Relaxed crystal structures

MnCoSi (P63/mmc), relaxed in r2SCAN:
{"group": "P6_3/mmc", "cell": {"a": 3.949, "c": 5.224}, "sites": [["Mn", "2a", 0, 0, 0], ["Co", "2c", "1/3", "2/3", 0.25], ["Si", "2d", "1/3", "2/3", 0.75]]}

LiNiSi (P63/mmc), relaxed in r2SCAN:
{"group": "P6_3/mmc", "cell": {"a": 4.03, "c": 4.898}, "sites": [["Li", "2a", 0, 0, 0], ["Ni", "2c", "1/3", "2/3", 0.25], ["Si", "2d", "1/3", "2/3", 0.75]]}

FeCoSi (P63/mmc), relaxed in r2SCAN:
{"group": "P6_3/mmc", "cell": {"a": 3.949, "c": 4.933}, "sites": [["Fe", "2a", 0, 0, 0], ["Co", "2c", "1/3", "2/3", 0.25], ["Si", "2d", "1/3", "2/3", 0.75]]}

LiRhSi (P63/mmc), relaxed in r2SCAN:
{"group": "P6_3/mmc", "cell": {"a": 4.176, "c": 5.084}, "sites": [["Li", "2a", 0, 0, 0], ["Rh", "2c", "1/3", "2/3", 0.25], ["Si", "2d", "1/3", "2/3", 0.75]]}

Fe2Si (Cmcm), relaxed in r2SCAN:
{"group": "Cmcm", "cell": {"a": 4.069, "b": 6.955, "c": 4.886}, "sites": [["Fe", "4a", 0, 0, 0], ["Fe", "4c", 0, 0.3506, 0.25], ["Si", "4c", 0, 0.6795, 0.25]]}
